Relaxed structures from a DFT study of an O vacancy near the interface of Al2O3 on Si(001)

They can include metastable forms and reference structures, such as a clean host or a free molecule. Learned potentials proposed many of the starting structures, and made any amorphous part.

A periodic cell (Al54H4O92Si104, charge +2), relaxed in r2SCAN:
254
Lattice="10.8885 0 0 0 10.8885 0 0.0498 0.3116 31.9149" pbc="T T T"
O 4.037 7.061 0.091
Si 8.356 2.556 0.548
Si 0.249 5.28 0.512
Si 5.109 5.894 0.533
Si 5.999 10.413 0.482
Si 7.728 8.74 0.623
Si 10.685 0.409 0.688
Si 2.564 3.176 0.675
Si 3.046 8.228 0.693
Si 6.859 1.31 1.84
Si 1.388 6.939 1.799
Si 6.806 6.949 1.833
Si 1.429 1.533 1.942
Si 9.574 4.138 1.858
Si 9.484 9.662 1.879
Si 4.101 4.316 1.978
Si 4.308 9.654 1.985
Si 5.508 2.809 3.148
Si 8.21 5.56 3.15
Si 2.837 0.13 3.219
Si 0.03 8.282 3.167
Si 8.2 0.105 3.344
Si 0.006 2.828 3.315
Si 2.705 5.633 3.307
Si 5.537 8.242 3.363
Si 6.859 4.184 4.534
Si 1.416 9.642 4.541
Si 4.153 1.503 4.593
Si 1.382 4.217 4.639
Si 9.559 6.922 4.557
Si 9.566 1.467 4.676
Si 4.106 6.928 4.669
Si 6.876 9.609 4.703
Si 5.493 5.525 5.941
Si 0.071 0.089 5.958
Si 5.486 0.123 5.987
Si 2.769 2.839 5.96
Si 8.192 2.854 5.974
Si 0.018 5.576 5.972
Si 8.244 8.246 6.006
Si 2.744 8.302 5.978
Si 1.416 1.459 7.326
Si 4.137 4.184 7.318
Si 9.559 4.204 7.34
Si 1.397 6.925 7.342
Si 6.848 6.882 7.331
Si 4.112 9.645 7.341
Si 9.608 9.627 7.336
Si 6.852 1.481 7.353
Si 2.755 0.099 8.708
Si 8.237 0.1 8.687
Si 0.037 2.816 8.681
Si 5.478 2.84 8.699
Si 2.78 5.542 8.676
Si 8.205 5.546 8.713
Si 0.051 8.282 8.714
Si 5.485 8.263 8.681
Si 4.127 1.458 10.04
Si 1.412 4.174 10.031
Si 6.868 9.62 10.038
Si 9.581 1.455 10.082
Si 6.849 4.184 10.071
Si 4.139 6.89 10.058
Si 9.56 6.935 10.057
Si 1.397 9.63 10.093
Si 5.526 0.123 11.374
Si 2.749 2.784 11.396
Si 8.186 2.803 11.43
Si 0.048 5.56 11.36
Si 5.533 5.568 11.446
Si 2.767 8.241 11.41
Si 8.198 8.269 11.45
Si 0.03 10.973 11.483
Si 4.165 4.121 12.694
Si 9.55 4.234 12.7
Si 4.19 9.614 12.677
Si 1.418 1.442 12.831
Si 6.852 1.428 12.833
Si 1.382 6.882 12.769
Si 6.886 6.921 12.88
Si 9.513 9.628 12.861
Si 2.818 5.472 13.996
Si 10.841 2.874 14.055
Si 2.865 10.884 14.089
Si 5.485 2.821 14.15
Si 8.277 5.51 14.215
Si 10.878 8.212 14.163
Si 5.503 8.37 14.156
Si 8.15 10.98 14.298
Si 4.126 6.879 15.302
Si 1.441 4.143 15.353
Si 1.422 9.566 15.42
Si 4.162 1.399 15.515
Si 9.514 1.598 15.538
Si 6.858 4.144 15.544
Si 9.569 6.904 15.679
Si 6.758 9.649 15.765
Si 0.493 0.556 16.419
Si 2.22 2.208 16.462
Si 5.709 5.836 16.658
Si 2.647 8.022 16.679
Si 0.411 5.684 16.754
Si 5.617 0.441 17.141
Si 8.015 2.71 17.058
Si 7.964 8.059 17.059
O 6.843 6.86 17.337
O 1.548 6.838 17.438
O 7.007 1.383 17.564
H 4.927 5.254 17.763
O 3.616 8.672 17.78
H 0.234 0.37 17.886
O 2.325 2.32 18.157
O 0.281 4.907 18.251
O 8.569 8.706 18.416
O 8.413 3.343 18.478
O 5.181 0.455 18.779
Al 1.221 3.531 18.914
Al 1.641 0.843 19.24
Al 1.329 6.288 19.28
O 1.585 10.026 19.3
Al 7.074 0.948 19.44
Al 3.826 8.366 19.454
O 8.859 0.658 19.64
O 0.426 2.138 19.644
O 5.505 7.7 19.631
O 2.26 4.744 19.692
O 5.219 4.86 19.819
O 7.92 5.628 19.875
Al 8.703 9.653 19.911
O 2.347 7.563 19.991
Al 7.82 3.811 20.148
Al 6.248 6.182 20.061
O 10.8 7.004 20.103
O 6.675 2.412 20.303
O 6.987 10.207 20.29
Al 4.399 0.315 20.445
Al 0.967 8.806 20.415
O 2.833 1.132 20.536
Al 9.924 1.661 20.624
Al 3.779 4.551 20.628
Al 9.153 6.645 20.722
O 4.324 9.497 20.708
O 10.237 9.56 20.771
Al 6.069 8.81 20.953
O 8.125 8.117 21.099
O 9.317 3.28 21.153
O 4.045 3.122 21.634
O 6.14 6.616 21.818
O 5.311 0.815 21.866
Al 2.578 2.131 21.986
Al 5.851 2.58 22.04
O 1.357 3.521 22.026
O 7.003 4.095 22.048
O 3.385 5.645 22.018
O 10.619 0.938 22.05
O 9.219 5.654 22.201
O 1.395 9.267 22.151
Al 10.52 4.369 22.349
Al 10.599 10.025 22.512
O 6.25 9.187 22.72
Al 4.679 6.545 22.774
O 7.431 1.716 22.864
Al 8.192 8.46 22.901
Al 6.715 10.993 22.872
Al 8.322 3.171 23.049
Al 2.175 4.805 22.98
Al 7.17 5.595 23.138
O 0.705 5.699 23.085
O 9.992 8.331 23.193
O 8.391 10.246 23.199
O 4.005 8.026 23.294
O 2.035 1.216 23.36
Al 2.455 8.83 23.442
O 10.068 3.109 23.578
Al 0.259 1.649 23.73
O 5.33 2.778 23.927
O 5.449 5.572 23.992
Al 10.901 7.065 24.016
O 7.65 7.158 23.965
O 2.927 4.054 24.343
O 7.964 4.402 24.322
Al 5.008 9.272 24.261
O 10.691 10.825 24.266
O 3.267 9.986 24.534
O 5.817 10.896 24.476
O 1.485 7.92 24.615
Al 4.683 4.204 24.689
Al 9.062 10.508 24.846
Al 2.222 0.523 25.114
Al 5.124 1.479 25.073
O 10.23 6.19 25.383
O 1.005 2.004 25.46
Al 8.852 5.098 25.642
O 5.676 8.335 25.634
O 3.49 1.665 25.694
Al 7.356 7.695 25.67
O 8.49 9.079 25.683
Al 2.278 3.201 25.903
O 8.544 0.678 26.152
Al 1.946 8.413 26.296
O 1.495 10.216 26.413
O 4.409 4.346 26.454
O 1.821 4.966 26.455
O 7.67 6.106 26.452
O 5.889 2.072 26.553
O 9.857 4.233 26.826
O 3.44 7.45 26.772
Al 0.262 5.727 26.947
Al 3.336 5.709 27.087
Al 7.352 1.402 27.185
O 0.758 7.505 27.222
Al 5.155 8.122 27.421
Al 8.203 9.756 27.377
Al 4.691 2.87 27.669
O 7.233 8.285 27.667
Al 0.418 10.873 27.719
O 2.687 2.932 27.774
O 9.933 9.724 27.904
Al 9.672 2.979 28.019
O 7.957 2.663 28.196
Al 7.583 6.584 28.191
O 7.036 10.898 28.191
O 10.596 1.506 28.348
O 5.623 6.554 28.264
O 4.66 9.45 28.357
O 9.413 6.87 28.524
Al 10.593 8.138 28.509
O 4.408 1.359 28.744
O 0.522 5.205 28.689
O 5.573 3.791 28.93
O 3.285 5.292 28.866
O 1.79 10.927 28.916
Al 2.679 1.539 28.96
Al 1.892 4.191 29.04
Al 5.435 10.765 29.117
O 7.939 5.219 29.302
Al 4.979 5.409 29.427
Al 7.245 3.638 29.546
Al 9.794 5.397 29.636
O 9.914 3.512 29.7
O 1.628 2.646 29.947
O 0.525 8.59 29.894
Al 10.818 2.042 30.209
Al 1.397 9.932 30.376
O 5.7 10.925 30.826
O 0.387 0.4 31.036
O 5.534 5.526 31.032
O 7.524 3.14 31.152
O 10.3 6.02 31.162
H 8.198 8.673 31.152
H 3.45 2.872 31.518
O 2.643 9.579 31.461
O 9.769 1.95 31.876
O 1.521 4.554 31.886

A periodic cell (Al54H4O92Si104, charge +2), relaxed in HSE06:
254
Lattice="10.8885 0 0 0 10.8885 0 0.0498 0.3116 31.9149" pbc="T T T"
O 1.452 4.224 0.052
O 4.017 7.062 0.122
Si 0.243 5.279 0.545
Si 5.096 5.901 0.541
Si 5.992 10.42 0.501
Si 8.362 2.564 0.551
Si 10.686 0.433 0.697
Si 2.551 3.168 0.731
Si 3.032 8.227 0.724
Si 7.716 8.751 0.659
Si 6.858 1.321 1.846
Si 1.377 6.942 1.828
Si 9.555 4.149 1.879
Si 6.786 6.957 1.853
Si 9.479 9.681 1.893
Si 1.412 1.536 1.988
Si 4.101 4.324 1.998
Si 4.298 9.661 2.002
Si 2.827 0.131 3.244
Si 5.505 2.815 3.16
Si 8.189 5.57 3.167
Si 0.018 8.294 3.182
Si 10.874 2.841 3.338
Si 2.7 5.64 3.324
Si 8.192 0.118 3.354
Si 5.523 8.251 3.38
Si 6.843 4.193 4.549
Si 4.143 1.514 4.604
Si 9.542 6.934 4.566
Si 1.402 9.649 4.56
Si 9.547 1.48 4.693
Si 1.37 4.227 4.65
Si 4.091 6.94 4.684
Si 6.866 9.621 4.71
Si 5.476 5.535 5.949
Si 0.054 0.101 5.968
Si 5.474 0.133 5.992
Si 2.754 2.849 5.968
Si 8.174 2.865 5.987
Si 10.894 5.589 5.975
Si 2.729 8.31 5.99
Si 8.228 8.258 6.015
Si 1.398 1.472 7.332
Si 4.117 4.2 7.324
Si 9.546 4.217 7.339
Si 1.378 6.937 7.347
Si 6.829 6.893 7.334
Si 9.59 9.64 7.342
Si 4.097 9.656 7.344
Si 6.833 1.491 7.358
Si 2.737 0.109 8.705
Si 8.216 0.112 8.691
Si 0.014 2.829 8.683
Si 5.457 2.851 8.695
Si 2.759 5.557 8.681
Si 8.191 5.557 8.705
Si 0.034 8.296 8.714
Si 5.466 8.275 8.682
Si 4.103 1.473 10.032
Si 1.384 4.192 10.028
Si 9.537 6.951 10.046
Si 6.846 9.632 10.039
Si 9.559 1.466 10.085
Si 6.838 4.189 10.056
Si 4.115 6.91 10.06
Si 1.378 9.645 10.09
Si 5.498 0.138 11.364
Si 2.715 2.791 11.38
Si 8.157 2.808 11.429
Si 0.018 5.583 11.351
Si 5.522 5.575 11.415
Si 2.743 8.264 11.416
Si 8.186 8.287 11.444
Si 10.901 10.986 11.478
Si 4.154 4.126 12.643
Si 9.529 4.241 12.68
Si 4.151 9.661 12.682
Si 6.821 1.426 12.834
Si 1.389 1.458 12.828
Si 1.344 6.91 12.763
Si 6.865 6.928 12.849
Si 9.503 9.64 12.859
Si 2.792 5.464 13.921
Si 10.821 2.895 14.039
Si 5.409 2.801 14.124
Si 5.491 8.39 14.109
Si 2.828 10.928 14.115
Si 8.253 5.52 14.185
Si 10.86 8.243 14.19
Si 8.139 10.983 14.292
Si 4.027 6.95 15.203
Si 1.454 4.151 15.298
Si 9.498 1.62 15.519
Si 6.818 4.116 15.465
Si 1.388 9.632 15.46
Si 4.091 1.44 15.568
Si 9.566 6.866 15.67
Si 6.733 9.63 15.743
Si 5.625 5.849 16.445
Si 0.462 0.621 16.484
Si 2.179 2.31 16.595
Si 0.482 5.691 16.71
Si 2.603 8.047 16.688
Si 7.941 2.69 17.008
Si 7.98 8.047 17.029
Si 5.587 0.415 17.115
O 6.748 6.825 17.379
O 1.528 6.898 17.418
O 7.001 1.319 17.511
H 4.906 5.389 17.685
O 3.629 8.539 17.818
H 0.111 0.379 17.911
O 0.457 4.87 18.111
O 2.29 2.474 18.252
O 8.215 3.358 18.423
O 8.561 8.629 18.41
O 5.165 0.404 18.732
Al 6.213 6.125 19.038
O 1.743 10.245 19.236
Al 1.761 1.068 19.285
Al 1.442 6.14 19.325
Al 7.109 0.879 19.39
Al 1.146 3.758 19.403
O 2.674 4.832 19.457
Al 3.764 8.316 19.504
O 8.881 0.571 19.639
O 0.418 2.169 19.726
O 5.548 4.66 19.683
O 7.816 5.659 19.657
O 5.388 7.522 19.736
Al 8.735 9.586 19.909
O 2.098 7.67 19.988
Al 7.526 3.82 20.071
O 6.955 10.126 20.159
O 6.647 2.266 20.32
Al 4.507 0.288 20.446
O 0.351 5.195 20.423
Al 1.168 9.177 20.438
Al 4.048 4.508 20.531
O 2.991 1.171 20.558
Al 9.865 1.688 20.606
O 10.332 9.405 20.709
O 4.343 9.454 20.703
O 9.129 3.266 21.036
Al 6.104 8.762 20.97
Al 8.062 6.494 21.112
O 8.081 8.243 21.173
O 4.278 3.131 21.608
O 1.687 3.508 21.8
O 5.362 0.748 21.931
O 3.581 5.651 21.899
O 6.406 6.589 21.916
O 10.563 0.883 21.999
Al 2.819 2.162 22.008
Al 10.533 4.646 21.972
Al 5.946 2.523 22.094
O 6.983 4.08 22.07
O 1.475 9.402 22.188
O 9.032 5.669 22.271
Al 10.607 10.016 22.536
Al 4.84 6.541 22.725
Al 2.248 4.843 22.809
O 6.288 9.193 22.757
O 7.508 1.732 22.898
Al 8.46 3.212 22.88
Al 6.765 11.009 22.948
O 0.772 5.755 23.001
Al 8.217 8.491 23.028
O 10.036 8.351 23.228
O 8.44 10.266 23.24
O 2.09 1.239 23.3
O 10.251 3.245 23.257
Al 7.202 5.509 23.33
O 4.075 7.999 23.27
Al 2.529 8.829 23.444
Al 0.321 1.73 23.583
O 5.343 2.744 23.951
O 5.484 5.56 24.023
Al 0.079 7.053 24.005
O 7.708 7.149 24.066
O 10.749 10.893 24.246
O 2.935 4.114 24.259
Al 5.055 9.266 24.28
O 8.065 4.296 24.358
O 3.31 9.984 24.537
O 5.862 10.89 24.534
O 1.537 7.935 24.602
Al 4.672 4.184 24.651
Al 9.139 10.559 24.874
Al 2.197 0.551 25.058
Al 5.129 1.464 25.104
O 1.017 2.069 25.361
O 10.296 6.181 25.373
Al 8.92 5.087 25.645
O 3.48 1.675 25.659
Al 7.414 7.716 25.746
O 5.717 8.336 25.66
O 8.536 9.118 25.678
Al 2.298 3.231 25.831
O 8.585 0.681 26.202
Al 1.977 8.437 26.285
O 4.412 4.335 26.419
O 1.515 10.242 26.404
O 1.855 4.968 26.454
O 7.738 6.092 26.472
O 5.893 2.058 26.579
O 9.916 4.238 26.838
O 3.467 7.462 26.772
Al 0.302 5.739 26.948
Al 3.37 5.714 27.058
Al 7.37 1.414 27.203
O 0.793 7.523 27.214
Al 5.169 8.127 27.424
Al 8.248 9.795 27.374
O 2.717 2.926 27.748
Al 4.706 2.886 27.671
O 7.314 8.29 27.654
Al 0.456 10.877 27.736
O 9.972 9.736 27.906
Al 9.708 2.984 28.021
O 7.992 2.679 28.195
Al 7.638 6.586 28.2
O 7.068 10.909 28.211
O 5.675 6.577 28.266
O 10.643 1.519 28.351
O 4.71 9.455 28.369
O 9.463 6.87 28.534
Al 10.629 8.148 28.504
O 0.567 5.221 28.689
O 4.433 1.374 28.76
O 3.33 5.292 28.83
O 5.611 3.812 28.918
O 1.823 10.938 28.932
Al 2.707 1.553 28.953
Al 1.936 4.189 28.966
Al 5.464 10.777 29.132
O 7.98 5.233 29.32
Al 5.014 5.426 29.415
Al 7.281 3.655 29.544
Al 9.843 5.403 29.641
O 9.95 3.521 29.698
O 1.672 2.677 29.931
O 0.544 8.623 29.888
Al 10.866 2.068 30.211
Al 1.412 9.954 30.393
O 5.708 10.925 30.844
O 5.52 5.549 31.035
O 0.415 0.435 31.052
O 7.542 3.15 31.151
O 10.327 6.015 31.176
H 8.19 8.679 31.193
O 2.626 9.582 31.502
H 3.415 2.842 31.574
O 9.783 1.973 31.886

A periodic cell (Al54H4O92Si104), relaxed in HSE06:
254
Lattice="10.8885 0 0 0 10.8885 0 0.0498 0.3116 31.9149" pbc="T T T"
O 1.427 4.232 0.084
O 4.017 7.09 0.129
Si 0.221 5.292 0.545
Si 5.094 5.923 0.537
Si 5.997 10.426 0.506
Si 8.367 2.581 0.555
Si 10.69 0.456 0.687
Si 2.543 3.185 0.727
Si 3.023 8.248 0.729
Si 7.726 8.767 0.667
Si 6.861 1.338 1.845
Si 1.369 6.958 1.824
Si 9.548 4.168 1.891
Si 6.787 6.976 1.855
Si 9.488 9.707 1.894
Si 1.415 1.553 1.988
Si 4.1 4.342 1.99
Si 4.297 9.679 2.005
Si 2.834 0.156 3.246
Si 5.511 2.84 3.157
Si 8.19 5.595 3.174
Si 0.025 8.32 3.183
Si 10.881 2.863 3.339
Si 2.702 5.661 3.32
Si 8.2 0.144 3.355
Si 5.529 8.274 3.382
Si 4.15 1.542 4.604
Si 6.847 4.219 4.553
Si 9.548 6.963 4.568
Si 1.411 9.676 4.561
Si 9.554 1.506 4.695
Si 1.376 4.253 4.652
Si 4.097 6.963 4.682
Si 6.873 9.648 4.71
Si 0.066 0.132 5.969
Si 5.485 0.165 5.992
Si 2.765 2.881 5.97
Si 8.185 2.897 5.989
Si 0.014 5.621 5.976
Si 5.485 5.566 5.954
Si 2.741 8.342 5.988
Si 8.239 8.29 6.016
Si 1.409 1.505 7.334
Si 4.127 4.232 7.327
Si 9.555 4.252 7.343
Si 6.842 6.927 7.337
Si 1.392 6.971 7.344
Si 4.109 9.69 7.346
Si 9.603 9.673 7.343
Si 6.844 1.524 7.358
Si 2.753 0.147 8.709
Si 8.234 0.151 8.689
Si 0.032 2.869 8.685
Si 5.473 2.889 8.698
Si 2.774 5.598 8.68
Si 8.204 5.595 8.714
Si 0.053 8.332 8.712
Si 5.481 8.312 8.685
Si 4.12 1.515 10.036
Si 1.404 4.236 10.028
Si 9.566 6.986 10.048
Si 6.867 9.671 10.035
Si 9.572 1.512 10.082
Si 6.844 4.233 10.065
Si 4.133 6.947 10.064
Si 1.394 9.682 10.091
Si 5.525 0.182 11.36
Si 2.745 2.853 11.383
Si 8.176 2.861 11.431
Si 0.046 5.62 11.364
Si 5.531 5.616 11.436
Si 2.762 8.301 11.416
Si 8.212 8.323 11.433
Si 0.03 0.147 11.469
Si 4.161 4.18 12.691
Si 9.539 4.295 12.695
Si 4.185 9.693 12.668
Si 1.405 1.525 12.806
Si 6.832 1.489 12.831
Si 1.382 6.942 12.775
Si 6.902 6.966 12.846
Si 9.522 9.687 12.841
Si 10.838 2.945 14.044
Si 2.817 5.523 13.999
Si 5.529 8.423 14.092
Si 2.863 11.004 14.056
Si 5.457 2.871 14.163
Si 8.273 5.57 14.214
Si 10.881 8.288 14.157
Si 8.152 0.148 14.263
Si 4.161 6.961 15.248
Si 1.424 4.203 15.35
Si 1.45 9.681 15.358
Si 9.507 1.652 15.506
Si 6.844 4.191 15.539
Si 4.108 1.485 15.556
Si 9.591 6.949 15.659
Si 6.768 9.685 15.702
Si 0.479 0.617 16.401
Si 2.163 2.315 16.55
Si 5.701 5.901 16.641
Si 2.673 8.119 16.59
Si 0.493 5.813 16.747
Si 7.972 2.707 17.042
Si 7.976 8.102 17.005
Si 5.604 0.433 17.086
O 1.554 7.019 17.103
O 6.848 6.921 17.273
O 6.988 1.36 17.509
H 0.15 0.339 17.826
H 4.923 5.349 17.765
O 3.574 8.659 17.8
O 2.204 2.441 18.212
O 0.375 5.074 18.205
O 8.536 8.755 18.364
O 8.323 3.3 18.477
O 5.196 0.367 18.716
Al 1.04 3.693 19.247
O 1.59 10.158 19.248
Al 1.669 0.976 19.256
Al 7.045 0.859 19.412
Al 3.702 8.228 19.454
O 8.805 0.556 19.639
O 5.388 7.569 19.638
O 0.348 2.092 19.658
O 2.424 4.75 19.656
O 5.334 4.702 19.829
Al 0.922 6.128 19.805
O 7.884 5.557 19.872
Al 8.663 9.572 19.929
O 2.091 7.553 19.99
Al 7.664 3.738 20.145
Al 6.235 6.11 20.072
O 6.586 2.279 20.3
O 6.907 10.127 20.29
Al 4.435 0.206 20.393
Al 1.019 8.996 20.388
O 2.926 1.112 20.503
Al 9.856 1.594 20.613
Al 3.841 4.453 20.6
O 0.194 4.65 20.582
Al 9.196 6.562 20.64
O 4.255 9.395 20.672
O 10.237 9.513 20.766
Al 6.01 8.698 20.96
O 8.101 8.079 21.063
O 9.062 3.086 21.175
O 4.128 3.063 21.665
O 6.12 6.598 21.809
O 5.232 0.723 21.899
O 10.646 0.883 22.001
O 3.396 5.523 22.042
Al 2.821 1.921 22.075
Al 5.848 2.494 22.053
O 6.929 4.029 22.058
O 1.424 9.29 22.147
Al 10.425 4.415 22.179
O 9.063 5.655 22.239
O 1.521 3.116 22.386
Al 10.627 10.011 22.525
O 6.211 9.128 22.721
Al 4.671 6.458 22.781
O 7.362 1.645 22.908
Al 8.23 8.402 22.858
Al 6.669 10.912 22.882
Al 8.319 3.092 22.972
Al 2.175 4.638 22.994
O 0.711 5.583 23.072
Al 7.25 5.556 23.086
O 10.022 8.296 23.181
O 8.367 10.185 23.208
O 2.188 0.893 23.341
O 3.996 7.964 23.27
O 10.067 3.117 23.445
Al 2.451 8.777 23.435
Al 0.429 1.764 23.511
O 5.303 2.719 23.971
O 5.504 5.555 24.004
Al 10.917 6.981 23.956
O 7.671 7.138 23.953
O 10.72 10.841 24.23
O 7.971 4.33 24.311
Al 5.002 9.171 24.276
O 2.996 4.129 24.446
O 5.752 10.817 24.486
O 1.478 7.839 24.575
Al 4.763 4.189 24.709
O 3.226 9.757 24.738
Al 9.111 10.48 24.818
Al 2.181 0.448 25.098
Al 5.107 1.413 25.091
O 1.067 2.037 25.305
O 10.271 6.148 25.366
Al 8.884 5.056 25.591
Al 7.409 7.671 25.638
O 5.723 8.282 25.645
O 3.478 1.568 25.698
O 8.553 9.043 25.683
Al 2.342 3.141 25.858
O 8.538 0.588 26.181
Al 2.016 8.435 26.204
O 7.738 6.095 26.439
O 1.452 10.219 26.433
O 4.509 4.333 26.487
O 5.892 2.006 26.572
O 1.862 4.888 26.599
O 9.882 4.221 26.815
O 3.483 7.429 26.758
Al 0.287 5.742 26.928
Al 3.418 5.696 27.065
Al 7.366 1.363 27.195
O 0.814 7.518 27.183
Al 8.236 9.755 27.345
Al 5.208 8.107 27.418
O 2.768 2.874 27.726
Al 4.746 2.858 27.685
O 7.266 8.284 27.667
Al 0.423 10.862 27.741
O 9.947 9.725 27.931
Al 9.685 2.982 28.002
O 7.977 2.644 28.183
Al 7.632 6.586 28.163
O 7.069 10.88 28.229
O 10.627 1.521 28.334
O 5.673 6.538 28.261
O 4.708 9.419 28.381
O 9.451 6.886 28.528
Al 10.647 8.139 28.471
O 0.522 5.23 28.689
O 4.448 1.349 28.79
Al 1.921 4.197 28.814
O 3.339 5.271 28.839
O 1.807 10.95 28.937
Al 2.72 1.545 28.955
O 5.622 3.775 28.96
Al 5.47 10.744 29.132
O 7.977 5.226 29.29
Al 5.019 5.398 29.417
Al 7.305 3.639 29.536
Al 9.827 5.413 29.625
O 9.913 3.514 29.686
O 1.66 2.712 29.869
O 0.553 8.614 29.871
Al 10.873 2.086 30.176
Al 1.401 9.955 30.381
O 5.711 10.904 30.851
O 0.41 0.454 31.043
O 5.519 5.57 31.038
O 7.543 3.172 31.162
O 10.296 6.01 31.178
H 8.199 8.698 31.202
O 2.601 9.605 31.516
H 3.388 2.859 31.558
O 9.788 1.996 31.893
